Relaxed surfaces of Ba4ZnO (Immm)

Miller indices refer to the conventional cell with roughly a = 9.9 Å, b = 11.5 Å, c = 4.0 Å. A slab's termination, or an adsorbate's site, needn't be the most stable one. Unless it was free, the lattice is the bulk crystal's, which may come from another functional.

A (130) slab (12 Ba, 3 O and 3 Zn atoms, net moment 0.8 μB), relaxed in r2SCAN with the first 6 atoms held:
18
Lattice="4.0674 0 0 2.0337 15.5594 0 0 0 25.458" pbc="T T F"
Zn 4.067 8.572 11.395
Ba 4.067 14.079 12.222
Ba 2.034 5.898 12.431
O 4.067 4.063 13.142
Ba 2.034 2.228 13.853
Ba 2.034 9.606 14.063
Ba 4.065 14.908 8.56
Ba 2.038 7.399 8.862
Ba 2.042 11.412 9.902
O 4.074 12.918 9.875
Ba 4.069 3.553 10.501
Zn 4.064 0.591 11.018
Zn 5.89 15.27 15.168
Ba 4.022 5.002 15.624
Ba 3.415 12.665 16.366
O 2.775 10.189 16.533
Ba 1.902 0.979 17.572
Ba 4.807 9.221 17.621

A (010) slab (8 Ba, 2 O and 2 Zn atoms, net moment 0.3 μB), relaxed in r2SCAN with the first 6 atoms held:
12
Lattice="4.0674 0 0 0 9.6721 0 0 0 24.2838" pbc="T T F"
Ba 2.034 4.836 10.661
Ba 0 0 10.762
O 0 0 13.522
Ba 2.034 1.968 13.522
Zn 0 4.836 13.522
Ba 2.034 7.704 13.522
Ba 2.034 2.386 7.294
Ba 0 6.009 7.311
O 2.034 4.699 8.103
Zn 2.034 8.712 8.374
Ba 0 0.006 16.109
Ba 2.034 4.847 16.328
